Relaxed structures: P63/mmc Re(0001) on Im-3m Fe(110)

5 cells of Re(0001) on 6 of Fe(110), with [1-100] along [1-1-1]; the film is strained by +3.8% and +1.7% in the plane and −1.7% along its normal. The learned potential PET-MAD placed the film on the substrate, for up to three pairs of terminations. DFT then relaxed up to 6 Å on each side of the interface, with the rest of the substrate held and the rest of the film rigid, and the same atoms of each slab alone.

The interface (Fe36Re30), relaxed in r2SCAN+rVV10:
66
Lattice="4.9449 0 0 -2.4725 6.9932 0 0 0 38.4" pbc="T T F"
Fe 0.824 1.165 7.649
Fe 3.297 1.165 7.649
Fe 0 3.497 7.649
Fe 2.473 3.497 7.649
Fe -0.824 5.828 7.649
Fe 1.648 5.828 7.649
Fe 0 0 9.668
Fe 2.472 0 9.668
Fe -0.824 2.331 9.668
Fe 1.648 2.331 9.668
Fe -1.648 4.662 9.668
Fe 0.824 4.662 9.668
Fe 0.824 1.165 11.687
Fe 3.297 1.165 11.687
Fe 0 3.497 11.687
Fe 2.473 3.497 11.687
Fe -0.824 5.828 11.687
Fe 1.648 5.828 11.687
Fe 2.474 0.002 13.696
Fe 4.943 0.003 13.703
Fe -0.823 2.329 13.704
Fe 1.653 2.328 13.703
Fe -1.645 4.662 13.695
Fe 0.829 4.659 13.696
Fe 0.827 1.164 15.718
Fe 3.299 1.166 15.727
Fe 0.01 3.486 15.703
Fe 2.493 3.498 15.706
Fe -0.821 5.836 15.689
Fe 1.641 5.819 15.697
Fe 4.816 0.035 17.748
Fe 0.889 4.537 17.717
Fe -1.597 4.781 17.715
Fe -0.073 6.929 17.747
Fe 1.745 2.271 17.767
Fe -0.769 2.386 17.761
Re 3.251 1.199 19.894
Re 0.694 2.626 20.015
Re 3.155 3.917 19.973
Re 0.792 5.479 19.956
Re -1.611 6.774 19.99
Re 1.617 1.214 22.09
Re -0.87 2.586 22.097
Re 1.597 4.024 22.099
Re -0.871 5.365 22.078
Re 1.62 6.799 22.078
Re 0.745 2.599 24.335
Re 3.217 4.001 24.346
Re -1.723 6.795 24.329
Re 3.215 1.195 24.363
Re 0.744 5.401 24.351
Re 1.591 1.205 26.477
Re -0.881 2.604 26.477
Re 1.591 4.002 26.477
Re -0.881 5.401 26.477
Re 1.591 6.8 26.477
Re 3.227 1.208 28.713
Re 0.754 2.607 28.713
Re 3.227 4.005 28.713
Re 0.754 5.404 28.713
Re -1.718 6.803 28.713
Re 1.589 1.21 30.764
Re -0.883 2.609 30.764
Re 1.589 4.007 30.764
Re -0.884 5.406 30.764
Re 1.589 6.804 30.764

The strained slab of P63/mmc Re(0001) alone (Re30), relaxed in r2SCAN+rVV10:
30
Lattice="4.9449 0 0 -2.4725 6.9932 0 0 0 24" pbc="T T F"
Re 3.282 1.195 6.631
Re 0.809 2.594 6.631
Re 3.282 3.993 6.631
Re 0.809 5.391 6.631
Re -1.663 6.79 6.631
Re 1.645 1.2 8.675
Re -0.828 2.598 8.675
Re 1.645 3.997 8.675
Re -0.827 5.396 8.675
Re 1.645 6.794 8.675
Re 3.248 1.183 10.957
Re 0.775 2.581 10.957
Re 3.248 3.98 10.957
Re 0.775 5.378 10.957
Re -1.697 6.777 10.957
Re 1.607 1.195 13.075
Re -0.866 2.593 13.075
Re 1.607 3.992 13.075
Re -0.866 5.391 13.075
Re 1.607 6.789 13.075
Re 3.243 1.198 15.311
Re 0.77 2.596 15.311
Re 3.242 3.995 15.311
Re 0.77 5.394 15.311
Re -1.702 6.792 15.311
Re 1.605 1.2 17.362
Re -0.868 2.598 17.362
Re 1.605 3.997 17.362
Re -0.868 5.396 17.362
Re 1.605 6.794 17.362
